Relaxed structures from a DFT study of gaseous Mo(CO)(CNMe); name: carbonyl(methyl isocyanide)molybdenum

They can include metastable forms and fragments. An ion may have rearranged or come apart. Learned potentials proposed many of the starting structures.

The neutral form of Mo(CO)(CNMe) (3 C, 3 H, 1 Mo, 1 N and 1 O atoms, triplet), relaxed in ωB97X-D3(BJ):
9
pbc="F F F"
Mo -2.859 -0.002 -0.125
C -1.84 1.367 0.651
O -1.142 2.18 1.116
C -1.043 -0.644 -0.39
N 0.092 -0.981 -0.519
C 1.436 -0.554 -0.234
H 1.931 -1.311 0.376
H 1.438 0.401 0.294
H 1.987 -0.456 -1.17

The cation of Mo(CO)(CNMe) (3 C, 3 H, 1 Mo, 1 N and 1 O atoms, charge +1, sextet), relaxed in ωB97X-D3(BJ):
9
pbc="F F F"
Mo -1.846 1.179 0.562
C -3.652 2.342 1.115
O -4.563 2.93 1.395
C -0.026 0.013 0.006
N 0.912 -0.587 -0.28
C 2.082 -1.334 -0.635
H 2.026 -2.312 -0.16
H 2.959 -0.791 -0.285
H 2.109 -1.439 -1.719

The anion of Mo(CO)(CNMe) (3 C, 3 H, 1 Mo, 1 N and 1 O atoms, charge -1, doublet), relaxed in ωB97X-D3(BJ):
9
pbc="F F F"
Mo 2.273 -0.892 -0.63
C 2.285 0.911 -1.041
O 2.234 2.075 -1.263
C 0.767 -0.527 0.384
N -0.238 -0.292 1.088
C -1.558 -0.318 0.48
H -1.529 -0.625 -0.575
H -2.02 0.676 0.533
H -2.214 -1.009 1.025
